Relaxed structures: Cmcm InI(001) on C2/c ZrMo2O8(001)

3 cells of InI(001) on 2 of ZrMo2O8(001), with [110] along [1-10]; the film is strained by +3.0% and −4.8% in the plane and +2.3% along its normal. The learned potential PET-MAD placed the film on the substrate, for up to three pairs of terminations. DFT then relaxed up to 6 Å on each side of the interface, with the rest of the substrate held and the rest of the film rigid, and the same atoms of each slab alone.

The interface (30 I, 30 In, 24 Mo, 96 O and 12 Zr atoms), relaxed in r2SCAN+rVV10:
192
Lattice="6.9537 0 0 -1.9134 12.962 0 0 0 56" pbc="T T F"
O 4.475 0.001 6.93
O 0.041 6.482 6.93
O 0.126 1.477 7.098
O 2.646 7.958 7.098
O 1.571 4.081 7.716
O 4.091 10.562 7.716
O 5.857 3.843 7.882
O 4.037 5.753 7.901
O 1.423 10.324 7.882
O -0.397 12.234 7.901
Mo 0.285 2.905 8.197
Zr 1.99 6.142 8.166
Mo 5.728 6.415 8.177
Mo 2.806 9.386 8.197
Zr 4.51 12.623 8.166
Mo 1.294 12.896 8.177
O 2.803 1.538 8.555
O 5.323 8.018 8.555
O 6.605 1.325 9.416
O 0.136 5.941 9.369
O 2.171 7.806 9.416
O 2.657 12.422 9.369
O 0.446 3.368 10.15
O 2.966 9.849 10.15
O 2.419 5.29 10.188
O 4.939 11.771 10.188
O 3.978 3.043 10.785
O -0.456 9.524 10.785
O 5.205 5.462 10.976
O 0.771 11.943 10.976
Mo 6.64 1.821 11.306
Mo 3.69 4.602 11.343
Zr 0.355 5.13 11.338
Mo 2.207 8.303 11.306
Mo -0.744 11.083 11.343
Zr 2.875 11.611 11.338
O 5.271 0.741 11.604
O 0.837 7.222 11.604
O 0.993 0.944 11.905
O 3.513 7.425 11.905
O -0.488 3.333 12.393
O 2.033 9.814 12.393
O 2.004 4.552 12.506
O 4.525 11.033 12.506
O 4.188 4.441 13.281
O -0.245 10.922 13.281
O -0.273 5.66 13.394
O 2.247 12.141 13.394
O 2.688 1.522 13.944
O 5.208 8.003 13.944
O 5.378 1.754 14.215
O 0.945 8.235 14.215
Mo 2.485 4.364 14.422
Mo 5.005 10.845 14.422
Mo 4.015 0.654 14.52
Zr 5.841 3.804 14.471
Mo -0.419 7.135 14.52
Zr 1.407 10.285 14.471
O 0.965 3.492 14.726
O 3.486 9.973 14.726
O 2.156 5.916 14.998
O 4.676 12.397 14.998
O 3.807 3.694 15.547
O -0.627 10.175 15.547
O 5.846 5.575 15.66
O 1.412 12.056 15.66
O 4.014 1.17 16.436
O -0.419 7.651 16.436
O 6.053 3.051 16.549
O 1.619 9.532 16.549
O 0.75 0.829 17.098
O 3.27 7.31 17.098
O 1.941 3.253 17.369
O 4.461 9.734 17.369
Zr 4.019 2.941 17.625
Mo 5.845 6.091 17.576
Zr -0.415 9.422 17.625
Mo 1.411 12.572 17.576
Mo 0.421 2.381 17.674
Mo 2.942 8.862 17.674
O 4.481 4.991 17.881
O 0.048 11.472 17.881
O 0.218 5.223 18.152
O 2.738 11.704 18.152
O 3.179 1.085 18.702
O 5.7 7.566 18.702
O 5.671 2.304 18.815
O 1.238 8.784 18.815
O 0.902 2.193 19.59
O 3.422 8.674 19.59
O 3.394 3.412 19.703
O -1.04 9.893 19.703
O 1.934 5.79 20.212
O 4.411 12.21 20.276
O 4.614 5.992 20.5
O 0.143 12.482 20.501
Zr 2.547 1.578 20.746
Mo 6.15 2.146 20.74
Mo 1.729 8.613 20.73
Mo 3.241 4.906 20.798
Zr 5.09 8.045 20.783
Mo -1.198 11.366 20.833
O 0.218 7.745 21.046
O 4.631 1.289 21.065
O 5.865 3.698 21.326
O 1.422 10.164 21.31
O 0.445 1.422 21.892
O 2.459 3.348 21.929
O 3.037 7.923 21.864
O 5.089 9.804 21.991
O 3.289 5.376 22.688
O -1.171 11.886 22.739
O 2.747 0.792 22.753
O 5.328 7.266 22.827
O 2.247 11.599 23.75
Zr 0.706 0.662 23.933
Mo 2.54 3.821 23.865
Zr 3.291 7.117 23.87
O 1.207 7.448 23.922
Mo 5.087 10.312 23.928
O -0.238 5.167 24.004
Mo 3.893 0.268 24.06
O 5.601 0.908 24.057
O 1.172 2.704 24.238
Mo -0.474 6.814 24.22
O 3.695 9.248 24.258
O 3.86 2.885 24.404
O -0.579 9.365 24.526
O 2.543 5.257 24.938
O 5.112 11.768 25.025
O 4.835 6.905 25.23
O 2.496 0.359 25.251
I 0.585 6.876 27.046
I 6.331 2.188 27.223
I 2.569 11.003 27.329
In 3.268 3.222 27.432
In -0.457 11.965 27.361
In 4.527 7.765 27.497
In 4.024 12.826 29.597
In 0.548 4.16 29.669
I 4.479 5.264 29.707
In 2.198 8.701 29.718
I 2.838 1.028 29.783
I -0.838 9.635 29.874
I 6.112 2.285 32.166
In 3.036 3.446 32.168
I 0.839 6.606 32.166
In 4.716 7.766 32.168
I 2.519 10.926 32.166
In -0.558 12.087 32.168
I 2.806 1.001 34.575
In 0.608 4.157 34.581
I 4.486 5.321 34.575
In 2.288 8.478 34.581
I -0.788 9.642 34.575
In 3.968 12.798 34.581
I 6.112 2.285 36.985
In 3.036 3.446 36.987
I 0.839 6.606 36.985
In 4.716 7.766 36.987
I 2.519 10.926 36.985
In -0.558 12.087 36.987
I 2.806 1.001 39.393
In 0.608 4.157 39.4
I 4.486 5.321 39.393
In 2.288 8.478 39.4
I -0.788 9.642 39.393
In 3.968 12.798 39.4
I 6.112 2.285 41.804
In 3.036 3.446 41.806
I 0.839 6.606 41.804
In 4.716 7.766 41.806
I 2.519 10.926 41.804
In -0.558 12.087 41.806
I 2.806 1.001 44.212
In 0.608 4.157 44.219
I 4.486 5.321 44.212
In 2.288 8.478 44.219
I -0.788 9.642 44.212
In 3.968 12.798 44.219
I 6.03 2.317 46.698
I 0.756 6.638 46.698
I 2.436 10.959 46.698
In 2.972 3.468 46.781
In 4.653 7.788 46.781
In -0.621 12.109 46.781
In 5.562 -0.001 49.019
In 0.288 4.32 49.019
In 1.968 8.64 49.019
I 2.549 1.087 49.104
I 4.229 5.408 49.104
I -1.045 9.728 49.104

The strained slab of Cmcm InI(001) alone (30 I and 30 In atoms), relaxed in r2SCAN+rVV10:
60
Lattice="6.9537 0 0 -1.9134 12.962 0 0 0 35.84" pbc="T T F"
I 6.339 2.214 7.005
I 1.066 6.535 7.005
I 2.746 10.856 7.005
In 3.337 3.285 7.106
In 5.017 7.606 7.106
In -0.257 11.927 7.106
In 0.64 4.166 9.336
In 2.32 8.487 9.336
In 4 12.807 9.336
I 2.851 0.981 9.411
I 4.531 5.301 9.411
I -0.742 9.622 9.411
I 6.081 2.291 11.897
In 3.005 3.452 11.899
I 0.808 6.612 11.897
In 4.685 7.773 11.899
I 2.488 10.933 11.897
In -0.589 12.093 11.899
I 2.775 1.007 14.306
In 0.577 4.163 14.312
I 4.455 5.328 14.306
In 2.257 8.484 14.312
I -0.819 9.648 14.306
In 3.937 12.805 14.312
I 6.081 2.291 16.716
In 3.005 3.452 16.718
I 0.808 6.612 16.716
In 4.685 7.773 16.718
I 2.488 10.933 16.716
In -0.589 12.093 16.718
I 2.775 1.007 19.124
In 0.577 4.163 19.131
I 4.455 5.328 19.124
In 2.257 8.484 19.131
I -0.819 9.648 19.124
In 3.937 12.805 19.131
I 6.081 2.291 21.535
In 3.005 3.452 21.537
I 0.808 6.612 21.535
In 4.685 7.773 21.537
I 2.488 10.933 21.535
In -0.589 12.093 21.537
I 2.775 1.007 23.943
In 0.577 4.163 23.949
I 4.455 5.328 23.943
In 2.257 8.484 23.949
I -0.819 9.648 23.943
In 3.937 12.805 23.949
I 5.999 2.324 26.429
I 0.725 6.645 26.429
I 2.405 10.965 26.429
In 2.941 3.474 26.512
In 4.622 7.795 26.512
In -0.652 12.115 26.512
In 5.531 0.005 28.75
In 0.257 4.326 28.75
In 1.937 8.647 28.75
I 2.518 1.093 28.835
I 4.198 5.414 28.835
I -1.076 9.735 28.835
